Relaxed structures from a DFT study of the gas-phase protolysis RhCl(CO)2 + (CH3)3CNH2 → Rh((CH3)3CNH)(CO)2 + HCl

They can include metastable forms and fragments. Learned potentials proposed many of the starting structures.

A free molecule (6 C, 10 H, 1 N, 2 O and 1 Rh atoms, singlet), relaxed in ωB97X-D3(BJ):
20
pbc="F F F"
Rh 0.825 2.032 0.343
C 0.467 -1.738 0.316
H 1.358 -2.063 -0.245
H 0.801 -1.326 1.281
H -0.154 -2.628 0.513
C -0.317 -0.678 -0.473
C -1.533 -0.217 0.335
H -2.219 -1.057 0.526
H -1.216 0.198 1.305
H -2.082 0.566 -0.212
C -0.772 -1.258 -1.821
H 0.094 -1.585 -2.419
H -1.323 -0.5 -2.399
H -1.428 -2.13 -1.671
N 0.543 0.482 -0.741
H 1.326 0.176 -1.315
C 0.737 3.853 0.892
O 0.68 4.945 1.215
C 1.801 1.615 1.825
O 2.412 1.314 2.745

The reactants' complex (6 C, 1 Cl, 11 H, 1 N, 2 O and 1 Rh atoms, singlet), relaxed in ωB97X-D3(BJ):
22
pbc="F F F"
Rh 1.15 1.79 0.577
C 1.354 2.115 -1.237
O 1.505 2.312 -2.354
C 1.391 3.594 1.009
O 1.534 4.681 1.308
Cl 0.991 1.31 2.853
C -0.375 -2.406 0.066
H 0.431 -2.855 -0.538
H -1.326 -2.862 -0.248
H -0.204 -2.67 1.122
C -0.42 -0.884 -0.116
C -1.528 -0.272 0.741
H -2.503 -0.692 0.45
H -1.56 0.821 0.612
H -1.361 -0.473 1.81
C -0.619 -0.532 -1.59
H -1.522 -1.029 -1.976
H -0.745 0.551 -1.726
H 0.236 -0.865 -2.202
N 0.888 -0.315 0.34
H 1.637 -0.725 -0.211
H 1.048 -0.596 1.309
